Relaxed point defects in InSiSe3 (R-3)

Each is one defect in a periodic cell, named by the atoms that it adds and removes. Nearby atoms may have rearranged, and its site needn't be the most stable one. Unless it was free, the lattice is the bulk crystal's, which may come from another functional.

One interstitial Si atom (In10Se30Si11, charge +1, atomic moments summing to 0.6 μB), relaxed in r2SCAN+rVV10:
51
Lattice="0 -7.529 -6.7793 9.7805 -5.6468 0 -3.2602 -9.4113 6.7793" pbc="T T T"
Si -0.029 -7.557 -5.634
Se 2.148 -11.255 -5.055
Se 5.424 -9.431 -5.052
Se 2.211 -7.533 -5.058
Se 5.462 -13.125 -4.966
Se 8.669 -11.292 -5.009
Se 8.728 -15.088 -4.939
Si 3.272 -9.418 -3.393
Se 7.58 -9.377 -1.854
Se 7.587 -16.95 -1.786
Se 4.35 -15.032 -1.753
Se 1.162 -13.175 -1.82
Se 7.637 -13.178 -1.788
Se 1.067 -5.699 -1.825
Se 4.317 -11.29 -1.735
Se 1.106 -9.393 -1.737
Se 4.385 -7.568 -1.733
Si 0 -11.332 -1.167
Si 6.559 -11.265 -1.162
Si 3.23 -5.647 -1.153
Si 3.259 -16.942 -1.128
In 0.028 -15.001 -0.091
In -0.057 -3.742 -0.106
In 6.504 -18.827 0.009
In 6.541 -15.052 -0.023
In 3.237 -13.24 0.08
In 6.586 -7.55 0.094
In -0.032 -7.445 0.058
In 3.267 -9.405 0.162
Si 0.008 -11.292 1.118
Si 6.515 -11.288 1.132
Si 3.299 -5.648 1.141
Si 3.269 -16.902 1.158
Se -1.084 -13.202 1.737
Se 5.463 -16.928 1.776
Se 2.104 -15.061 1.812
Se 5.442 -13.201 1.753
Se 2.189 -11.32 1.8
Se -1.088 -9.395 1.761
Se 2.145 -7.504 1.809
Se -1.085 -5.62 1.793
Se 5.408 -9.429 1.851
Se -2.139 -11.276 4.914
Se 4.348 -15.085 4.972
Se 1.118 -13.199 4.959
Se 4.351 -11.311 5.005
Se 1.079 -9.387 4.966
Se -2.178 -7.505 5.014
Si 6.53 -15.066 5.632
In -0.003 -11.298 6.609
In 3.297 -13.262 6.706
